Relaxed point defects in SrAu2O4 (I41/a)

Each is one defect in a periodic cell, named by the atoms that it adds and removes. Nearby atoms may have rearranged, and its site needn't be the most stable one. Unless it was free, the lattice is the bulk crystal's, which may come from another functional.

Mn in place of one Sr atom (Au20MnO40Sr9, charge +3, atomic moments summing to 2 μB), loosely relaxed in r2SCAN:
70
Lattice="0 0 -10.1879 9.3191 3.1064 -5.094 3.1064 -9.3191 -5.094" pbc="T T T"
O 11.177 -6.525 -19.531
Au 7.777 -7.755 -17.796
O 11.589 -5.889 -17.098
Sr 9.313 -4.662 -16.555
O 7.942 -6.788 -16.052
O 10.665 -2.514 -16.088
Au 6.179 -6.251 -15.279
Au 6.211 -3.136 -15.272
O 4.387 -5.849 -14.469
O 10.703 -5.613 -14.528
O 7.938 -3.722 -14.456
Sr 9.329 -1.529 -14.001
Mn 3.08 -7.786 -13.638
O 7.117 -6.412 -13.509
O 5.24 -3.024 -13.516
O 7.194 -0.086 -13.522
Au 4.6 -4.785 -12.773
Au 1.613 -4.725 -12.762
Au 10.887 -4.674 -12.778
Au 7.83 1.672 -12.758
Au 7.763 -4.681 -12.703
O 3.928 -6.566 -12.054
O 10.254 -6.392 -11.959
O 2.069 -2.948 -11.967
O 10.359 -0.17 -11.969
O 8.415 -2.949 -11.885
O 4.013 -0.166 -11.886
Sr 6.215 -7.774 -11.478
Sr 6.215 -1.554 -11.454
O 7.598 -5.659 -10.96
O 4.785 -3.786 -11.023
O 11.126 -3.775 -11.041
O 7.632 0.656 -11.021
Au 3.141 -9.292 -10.207
Au 3.069 -6.266 -10.233
Au 9.366 -6.162 -10.171
Au 9.459 -3.182 -10.179
Au 3.063 -3.114 -10.22
Au 9.365 -0.006 -10.223
Au 2.967 0.072 -10.181
O 4.83 -6.833 -9.456
O 7.722 -2.558 -9.366
O 1.337 -2.434 -9.432
O 4.704 -0.565 -9.369
Sr 6.214 -4.669 -8.922
Sr 6.211 1.546 -8.908
O 2.186 -6.025 -8.462
O 10.638 -3.474 -8.481
O 4.035 -3.28 -8.468
O 8.399 0.166 -8.468
O 1.786 0.354 -8.481
O 8.416 -6.017 -8.406
Au 4.651 -7.755 -7.689
Au 1.494 -1.497 -7.667
Au 7.818 -1.565 -7.638
Au 4.619 -1.549 -7.639
O 5.294 -6.035 -6.882
O 7.17 -3.289 -6.839
O 5.255 0.178 -6.84
Sr 3.143 -4.701 -6.376
Sr 9.29 1.594 -6.368
O 4.408 -8.644 -5.946
O 4.489 -2.513 -5.891
O 1.754 -0.605 -5.894
O 7.938 -0.591 -5.894
Au 6.218 0.033 -5.084
O 1.775 -3.785 -4.337
O 4.489 0.613 -4.269
Sr 3.099 -1.584 -3.81
O 0.934 -0.199 -3.351

Mn in place of one Sr atom (Au20MnO40Sr9, charge -3, atomic moments summing to 3.8 μB), relaxed in r2SCAN:
70
Lattice="0 0 -10.1879 9.3191 3.1064 -5.094 3.1064 -9.3191 -5.094" pbc="T T T"
O 11.155 -6.61 -19.582
O 11.612 -5.904 -17.125
Sr 9.35 -4.651 -16.608
O 7.992 -6.774 -16.066
O 10.64 -2.497 -16.049
Au 6.173 -6.287 -15.299
O 10.669 -5.604 -14.571
O 4.36 -5.944 -14.501
O 7.978 -3.727 -14.533
Sr 9.308 -1.556 -13.984
Mn 3.148 -7.734 -13.731
O 7.122 -6.475 -13.531
O 5.331 -2.837 -13.531
O 7.15 -0.15 -13.516
Au 4.634 -4.727 -12.757
Au 7.734 -4.685 -12.76
Au 10.879 -4.669 -12.775
Au 7.811 1.637 -12.761
Au 1.606 -4.683 -12.727
O 3.895 -6.621 -12.011
O 10.257 -6.43 -12
O 8.373 -2.933 -11.958
O 2.128 -2.889 -11.937
O 4.055 -0.184 -11.942
O 10.322 -0.231 -11.948
Sr 6.169 -7.764 -11.506
Sr 6.222 -1.556 -11.458
O 7.542 -5.641 -10.985
O 11.122 -3.797 -10.991
O 7.595 0.63 -10.981
O 4.846 -3.658 -10.927
Au 3.141 -9.304 -10.216
Au 3.074 -6.261 -10.208
Au 9.344 -6.17 -10.203
Au 3.083 -3.097 -10.165
Au 9.391 -3.143 -10.19
Au 3.039 0.023 -10.186
Au 9.348 -0.008 -10.181
O 4.861 -6.838 -9.457
O 1.295 -2.49 -9.408
O 7.608 -2.496 -9.404
O 4.823 -0.602 -9.397
Sr 6.2 -4.645 -8.955
Sr 6.218 1.555 -8.941
O 10.5 -3.381 -8.457
O 1.952 0.266 -8.46
O 2.176 -5.981 -8.409
O 8.383 -5.969 -8.428
O 4.017 -3.316 -8.391
O 8.384 0.213 -8.409
Au 4.65 -7.775 -7.668
Au 7.775 -7.738 -7.643
Au 4.639 -1.554 -7.633
Au 7.778 -1.555 -7.633
Au 1.521 -1.546 -7.642
O 5.285 -6.019 -6.902
O 7.157 -3.34 -6.891
O 5.259 0.212 -6.875
Sr 3.127 -4.748 -6.302
Sr 9.299 1.599 -6.329
O 4.409 -8.673 -5.894
O 4.449 -2.507 -5.862
O 1.802 -0.628 -5.864
O 7.976 -0.601 -5.853
Au 6.224 -3.1 -5.108
Au 6.207 0.021 -5.096
O 1.805 -3.737 -4.306
O 4.443 0.634 -4.323
Sr 3.139 -1.57 -3.792
O 0.931 -0.232 -3.324

Mn in place of one Sr atom (Au20MnO40Sr9, charge -2, atomic moments summing to 0.9 μB), loosely relaxed in r2SCAN:
70
Lattice="0 0 -10.1879 9.3191 3.1064 -5.094 3.1064 -9.3191 -5.094" pbc="T T T"
O 11.109 -3.616 -18.512
O 11.668 -5.908 -17.174
Sr 9.384 -4.64 -16.674
O 7.975 -6.752 -16.084
O 10.686 -2.52 -16.043
Au 6.175 -6.34 -15.248
O 10.683 -5.59 -14.593
O 7.944 -3.813 -14.636
O 7.945 2.581 -14.529
O 4.371 -6.063 -14.365
Sr 9.297 -1.585 -14.002
O 5.268 -2.889 -13.578
O 7.16 -6.534 -13.51
O 7.152 -0.117 -13.498
Mn 3.305 -7.6 -13.362
Au 7.701 -4.668 -12.838
Au 10.84 -4.647 -12.767
Au 7.81 1.64 -12.78
Au 1.673 -4.735 -12.735
Au 4.641 -4.725 -12.729
O 8.159 -2.861 -12.201
O 10.201 -6.399 -12.007
O 4.06 -6.662 -11.923
O 2.059 -2.857 -11.927
O 4.018 -0.168 -11.907
O 10.349 -0.184 -11.947
Sr 6.215 -1.549 -11.463
Sr 6.287 -7.767 -11.445
O 7.528 -5.55 -11.014
O 11.065 -3.806 -10.986
O 4.79 -3.636 -10.955
O 7.653 0.675 -10.994
Au 3.153 -9.283 -10.226
Au 3.104 -6.27 -10.155
Au 9.294 -6.157 -10.221
Au 3.034 -3.055 -10.172
Au 2.997 0.049 -10.164
Au 9.381 -0.013 -10.186
Au 9.328 -3.133 -10.145
O 4.904 -6.816 -9.409
O 1.267 -2.438 -9.39
O 7.534 -2.431 -9.41
O 4.772 -0.562 -9.371
Sr 6.191 -4.6 -8.959
Sr 6.234 1.565 -8.955
O 2.165 -5.975 -8.383
O 8.357 -5.99 -8.446
O 3.979 -3.292 -8.401
O 8.406 0.209 -8.431
O 1.876 0.343 -8.444
Au 4.651 -7.767 -7.659
Au 7.773 -1.54 -7.653
Au 7.764 -7.743 -7.634
Au 1.513 -1.499 -7.636
Au 4.609 -1.548 -7.632
O 7.148 -3.314 -6.918
O 5.297 0.183 -6.858
O 5.273 -6.039 -6.843
Sr 3.087 -4.811 -6.263
Sr 9.263 1.616 -6.338
O 4.401 -8.692 -5.917
O 4.428 -2.507 -5.88
O 1.811 -0.595 -5.861
O 7.978 -0.608 -5.856
Au 6.195 -3.128 -5.147
Au 6.225 0.015 -5.082
O 1.828 -3.739 -4.318
O 4.462 0.599 -4.297
Sr 3.104 -1.581 -3.778
O 0.912 -0.202 -3.342

Mn in place of one Sr atom (Au20MnO40Sr9, charge +2, atomic moments summing to 1 μB), relaxed in r2SCAN:
70
Lattice="0 0 -10.1879 9.3191 3.1064 -5.094 3.1064 -9.3191 -5.094" pbc="T T T"
O 11.263 -6.367 -19.51
Au 7.782 -7.739 -17.778
O 11.636 -5.781 -17.157
Sr 9.27 -4.644 -16.522
O 10.633 -2.523 -16.1
O 7.933 -6.761 -16.027
Au 6.144 -6.295 -15.257
Au 6.195 -3.158 -15.26
O 10.704 -5.619 -14.569
O 4.301 -5.989 -14.456
O 7.935 -3.723 -14.43
Sr 9.326 -1.529 -14.015
Mn 3.062 -7.801 -13.478
O 7.091 -6.429 -13.48
O 5.204 -3.081 -13.51
O 7.237 -0.024 -13.525
Au 4.56 -4.845 -12.793
Au 1.606 -4.733 -12.774
Au 10.889 -4.663 -12.802
Au 7.869 1.729 -12.782
Au 7.762 -4.697 -12.683
O 3.878 -6.668 -12.099
O 10.264 -6.369 -11.957
O 2.049 -2.954 -11.98
O 10.382 -0.169 -11.978
O 8.406 -2.957 -11.868
O 4.016 -0.153 -11.869
Sr 6.248 -7.789 -11.449
Sr 6.206 -1.561 -11.402
O 11.146 -3.748 -11.069
O 7.655 0.696 -11.052
O 4.768 -3.829 -11.045
O 7.616 -5.69 -10.937
Au 3.046 -6.284 -10.25
Au 3.174 -9.267 -10.233
Au 9.404 -6.118 -10.151
Au 9.472 -3.194 -10.179
Au 3.056 -3.115 -10.235
Au 9.372 -0.004 -10.238
Au 2.946 0.084 -10.175
O 4.831 -6.827 -9.487
O 7.707 -2.58 -9.358
O 1.324 -2.428 -9.447
O 4.709 -0.537 -9.358
Sr 6.22 -4.677 -8.907
Sr 6.203 1.556 -8.901
O 2.188 -6.009 -8.484
O 10.729 -3.51 -8.491
O 4.038 -3.281 -8.487
O 8.387 0.167 -8.491
O 1.698 0.387 -8.481
O 8.451 -5.997 -8.376
Au 4.652 -7.767 -7.711
Au 1.503 -1.493 -7.679
Au 4.616 -1.552 -7.636
Au 7.81 -1.559 -7.638
O 5.287 -6.059 -6.878
O 7.168 -3.282 -6.822
O 5.259 0.173 -6.824
Sr 3.147 -4.718 -6.381
Sr 9.292 1.606 -6.382
O 4.385 -8.668 -5.972
O 4.47 -2.535 -5.885
O 1.797 -0.599 -5.906
O 7.964 -0.57 -5.89
Au 6.235 0.052 -5.079
O 1.783 -3.793 -4.353
O 4.495 0.615 -4.249
Sr 3.11 -1.586 -3.829
O 0.93 -0.215 -3.379

Mn in place of one Sr atom (Au48MnO96Sr23, charge +1, atomic moments summing to 3.9 μB), loosely relaxed in r2SCAN:
168
Lattice="6.2127 -6.2127 10.1879 -6.2127 6.2127 10.1879 -6.2127 -12.4254 0" pbc="T T T"
Au -3.123 -6.246 0.003
O -4.965 -8.971 0.845
Mn -6.227 -10.879 1.558
O -4.092 -6.129 1.764
O -2.117 -3.183 1.762
Au -4.725 -13.907 2.534
Au -4.725 -7.887 2.534
Au -1.488 -1.425 2.538
Au -1.57 -7.775 2.551
O -5.384 -9.648 3.286
O -0.944 -6.018 3.313
O 1.018 -3.255 3.332
O -0.835 0.33 3.3
Sr -3.116 -10.855 3.835
Sr -3.108 -4.659 3.799
O -4.446 -13.01 4.31
O -7.982 -8.732 4.308
O -1.765 -8.698 4.326
O -4.512 -6.883 4.273
O -1.702 -2.437 4.271
Au -6.176 -12.387 5.104
Au -6.251 -9.359 5.096
Au -0.01 -9.316 5.101
Au -6.246 -6.237 5.085
Au -0.009 -6.2 5.086
Au -6.207 -3.114 5.084
Au 0.032 -3.079 5.086
O -1.758 -11.804 5.879
O -4.489 -9.941 5.877
O -7.968 -5.599 5.908
O -1.761 -5.579 5.857
O -4.455 -3.736 5.857
O 1.753 -3.716 5.91
O -1.726 0.621 5.884
Sr -3.083 -13.985 6.377
Sr -9.341 -7.753 6.377
Sr -3.122 -7.762 6.374
Sr -3.095 -1.555 6.377
O -5.296 -6.41 6.845
O -0.92 -2.905 6.845
O -5.272 -12.642 6.876
O -7.151 -9.102 6.872
O -0.952 -9.124 6.869
O 0.924 -6.391 6.859
O -7.139 -2.924 6.857
O -5.262 -0.189 6.871
Au -1.557 -10.877 7.649
Au 1.549 -10.88 7.648
Au -4.666 -4.663 7.629
Au -1.55 -4.652 7.629
Au -7.767 -10.858 7.653
Au -4.658 -10.883 7.65
Au 1.574 -4.673 7.671
Au -7.787 -4.642 7.669
Au -4.657 1.564 7.651
O -2.148 -12.639 8.422
O -4.067 -9.125 8.423
O 2.167 -9.132 8.432
O -2.176 -6.396 8.412
O 4.053 -6.411 8.428
O -4.041 -2.919 8.414
O -2.147 -0.189 8.427
O -4.064 3.326 8.423
O -8.454 -6.365 8.494
O 2.241 -2.949 8.494
Sr 0.01 -14.022 8.918
Sr -0.012 -7.776 8.914
Sr -6.252 -7.74 8.938
Sr 0.038 -1.574 8.94
Sr -6.203 -1.538 8.915
O -1.245 -16.22 9.382
O -4.822 -11.823 9.422
O 1.349 -11.823 9.415
O -7.602 -9.915 9.422
O -1.368 -9.942 9.419
O 1.397 -5.657 9.417
O -4.872 -5.593 9.402
O -11.18 -5.516 9.38
O -7.606 -3.663 9.417
O -1.343 -3.723 9.401
O -4.845 0.628 9.421
Au -2.95 -15.618 10.209
Au -3.074 -12.456 10.195
Au -9.351 -9.284 10.196
Au -3.12 -9.314 10.187
Au 3.123 -9.279 10.192
Au -3.116 -6.202 10.182
Au 3.165 -6.156 10.214
Au -9.477 -6.121 10.209
Au -9.373 -3.15 10.21
Au -3.099 -3.112 10.182
Au -3.093 0.001 10.19
O -1.314 -13.097 10.957
O -4.873 -8.685 10.955
O 1.37 -8.684 10.972
O -1.367 -6.82 10.965
O -7.714 -6.744 11.003
O 4.974 -6.529 11.046
O 1.499 -2.571 11.003
O -4.847 -2.493 10.967
O -7.583 -0.629 10.971
O -1.34 -0.628 10.957
O -4.9 3.779 10.958
Sr -6.212 -10.869 11.457
Sr -0.013 -10.88 11.457
Sr 0.015 -4.67 11.47
Sr -6.229 -4.645 11.469
Sr -6.2 1.565 11.458
O -1.791 -15.9 11.903
O -4.055 -6.003 11.948
O -10.639 -5.847 11.901
O -2.158 -3.31 11.948
O -4.011 -12.26 11.958
O -8.414 -9.48 11.96
O -2.179 -9.509 11.954
O 2.213 -5.993 11.981
O -8.425 -3.32 11.978
O -4.034 0.196 11.957
Au -4.602 -14.011 12.745
Au -1.49 -14.049 12.721
Au -4.678 -7.751 12.723
Au -1.556 -7.761 12.734
Au 1.569 -7.752 12.739
Au -7.825 -7.728 12.745
Au -4.659 -1.552 12.735
Au -1.535 -1.563 12.725
O -1.019 -12.276 13.518
O -5.293 -9.504 13.488
O 0.942 -9.508 13.5
O -7.178 -5.991 13.524
O -0.928 -6.018 13.52
O -5.286 -3.296 13.519
O 0.964 -3.323 13.524
O -0.92 0.19 13.49
Sr -3.126 -10.86 14.009
Sr -3.107 -4.657 14.007
Sr 3.111 -4.674 14.03
Sr -3.086 1.546 14.01
O -4.453 -13.04 14.499
O -7.971 -8.698 14.5
O -1.743 -8.703 14.5
O -4.477 -6.822 14.494
O 1.762 -6.832 14.516
O -1.737 -2.492 14.496
O -4.472 -0.611 14.502
Au -6.213 -9.311 15.261
Au -6.223 -6.203 15.283
Au 0.009 -6.211 15.29
Au 0.01 -3.107 15.284
Au 0.002 -0.003 15.262
O -4.456 -9.913 16.034
O -1.755 0.599 16.037
O -1.739 -5.588 16.071
O -4.474 -3.723 16.07
O 1.757 -3.721 16.069
Sr -3.102 -7.754 16.551
Sr -3.112 -1.558 16.552
O -5.28 -12.604 17.035
O -7.143 -9.135 17.034
O -5.28 -6.412 17.047
O -0.933 -2.899 17.047
Au -7.738 -10.897 17.805
Au -4.684 -10.84 17.803
Au -1.55 -4.643 17.837
O -4.048 -9.113 18.611
O -2.168 -6.392 18.619
Sr -0.007 -1.503 19.105
O -1.348 -3.7 19.603

Mn in place of one Sr atom (Au48MnO96Sr23, atomic moments summing to 4.8 μB), loosely relaxed in r2SCAN:
168
Lattice="6.2127 -6.2127 10.1879 -6.2127 6.2127 10.1879 -6.2127 -12.4254 0" pbc="T T T"
O -4.929 -8.891 0.817
Mn -6.241 -10.894 1.537
O -4.072 -6.095 1.761
O -2.14 -3.214 1.759
Au -4.689 -13.944 2.533
Au -4.71 -7.853 2.526
Au -1.567 -7.773 2.543
Au -1.503 -1.458 2.528
O -5.379 -9.615 3.27
O -0.946 -6.018 3.312
O 0.982 -3.289 3.325
O -0.838 0.303 3.275
Sr -3.13 -10.869 3.797
Sr -3.109 -4.659 3.798
O -4.445 -13.029 4.306
O -7.981 -8.714 4.306
O -1.762 -8.706 4.313
O -4.494 -6.866 4.281
O -1.722 -2.452 4.276
Au -6.184 -12.398 5.083
Au -6.242 -9.346 5.081
Au -0.01 -9.321 5.091
Au -6.23 -6.224 5.08
Au -0.009 -6.209 5.082
Au 0.014 -3.093 5.081
O -1.759 -11.808 5.868
O -4.481 -9.944 5.857
O -7.966 -5.592 5.882
O -1.761 -5.588 5.855
O -4.457 -3.728 5.855
O 1.748 -3.724 5.885
O -1.733 0.624 5.86
Sr -3.094 -13.99 6.37
Sr -9.33 -7.751 6.371
Sr -3.121 -7.769 6.357
Sr -3.098 -1.549 6.359
O -5.284 -6.41 6.845
O -0.935 -2.906 6.845
O -5.28 -12.638 6.86
O -7.145 -9.108 6.86
O -0.949 -9.127 6.858
O 0.923 -6.407 6.853
O -7.14 -2.909 6.852
O -5.269 -0.189 6.859
Au -7.767 -10.863 7.635
Au -4.66 -10.882 7.633
Au -1.556 -10.88 7.639
Au 1.546 -10.883 7.64
Au -4.662 -4.661 7.626
Au -1.555 -4.656 7.625
Au 1.557 -4.672 7.649
Au -7.772 -4.647 7.648
Au -4.658 1.563 7.641
O -2.156 -12.637 8.416
O -4.057 -9.127 8.41
O 2.166 -9.134 8.421
O -2.176 -6.404 8.407
O 4.044 -6.412 8.421
O -4.042 -2.912 8.408
O -2.158 -0.191 8.413
O -4.058 3.319 8.417
O -8.415 -6.382 8.453
O 2.2 -2.936 8.452
Sr 0.005 -14.034 8.939
Sr -0.006 -7.774 8.907
Sr -6.239 -7.749 8.92
Sr 0.023 -1.569 8.92
Sr -6.212 -1.545 8.907
O -1.297 -16.206 9.404
O -4.839 -11.816 9.405
O 1.349 -11.824 9.407
O -7.586 -9.926 9.406
O -1.363 -9.944 9.408
O -4.865 -5.593 9.397
O 1.37 -5.642 9.405
O -11.129 -5.537 9.4
O -7.582 -3.684 9.405
O -1.353 -3.724 9.397
O -4.852 0.625 9.41
Au -3.021 -15.583 10.198
Au -3.091 -12.443 10.183
Au -3.114 -9.317 10.179
Au 3.116 -9.288 10.184
Au -9.407 -6.16 10.198
Au -3.112 -6.207 10.177
Au 3.141 -6.174 10.201
Au -9.352 -3.135 10.197
Au -3.105 -3.109 10.177
Au -3.101 0 10.181
Au -3.122 3.123 10.184
O -1.336 -13.066 10.956
O -4.865 -8.692 10.953
O 1.362 -8.692 10.965
O -7.645 -6.791 10.981
O -1.362 -6.824 10.958
O 4.938 -6.601 11.019
O -4.854 -2.492 10.959
O 1.429 -2.528 10.981
O -7.578 -0.621 10.965
O -1.349 -0.624 10.954
O -4.878 3.745 10.958
Sr -6.213 -10.871 11.451
Sr -0.007 -10.883 11.456
Sr -6.229 -4.654 11.455
Sr 0.012 -4.663 11.455
Sr -6.209 1.565 11.458
O -1.952 -15.819 11.909
O -4.031 -12.242 11.949
O -2.175 -9.51 11.947
O -4.05 -6.009 11.945
O -10.476 -5.928 11.908
O -2.166 -3.307 11.945
O -4.04 0.194 11.949
O -8.396 -9.503 11.95
O 2.192 -5.996 11.968
O -8.405 -3.316 11.964
Au -4.626 -13.994 12.735
Au -1.524 -14.015 12.719
Au -4.67 -7.758 12.723
Au -1.554 -7.761 12.727
Au 1.563 -7.753 12.731
Au -7.802 -7.749 12.735
Au -4.663 -1.554 12.727
Au -1.545 -1.559 12.724
O -0.983 -12.244 13.51
O -5.288 -9.509 13.495
O 0.941 -9.509 13.498
O -7.169 -6.005 13.513
O -0.934 -6.014 13.51
O -5.285 -3.302 13.509
O 0.951 -3.311 13.514
O -0.927 0.193 13.496
Sr -3.114 -10.868 14.005
Sr -3.109 -4.658 14.002
Sr 3.121 -4.657 13.994
Sr -3.099 1.55 14.007
O -4.459 -13.039 14.498
O -7.968 -8.703 14.499
O -1.746 -8.699 14.495
O -4.471 -6.826 14.493
O 1.757 -6.823 14.502
O -1.745 -2.49 14.495
O -4.472 -0.617 14.496
Au -6.213 -9.315 15.269
Au 0.005 -9.319 15.269
Au -6.222 -6.211 15.276
Au 0.004 -6.206 15.28
Au 0.006 -3.103 15.278
Au -0.001 -0.002 15.269
O -4.458 -9.923 16.041
O -1.755 0.607 16.043
O -1.745 -5.587 16.062
O -4.473 -3.726 16.061
O 1.755 -3.719 16.059
Sr -3.106 -7.76 16.552
Sr -3.11 -1.555 16.553
O -5.282 -12.612 17.043
O -7.144 -9.13 17.043
O -5.286 -6.416 17.045
O -0.93 -2.897 17.046
Au -4.674 -10.853 17.815
Au -1.551 -4.643 17.829
Au -1.539 1.537 17.817
O -4.041 -9.115 18.604
O -2.169 -6.393 18.608
Sr -0.003 -1.495 19.127
O -1.352 -3.702 19.595
Au -3.118 -6.235 20.372
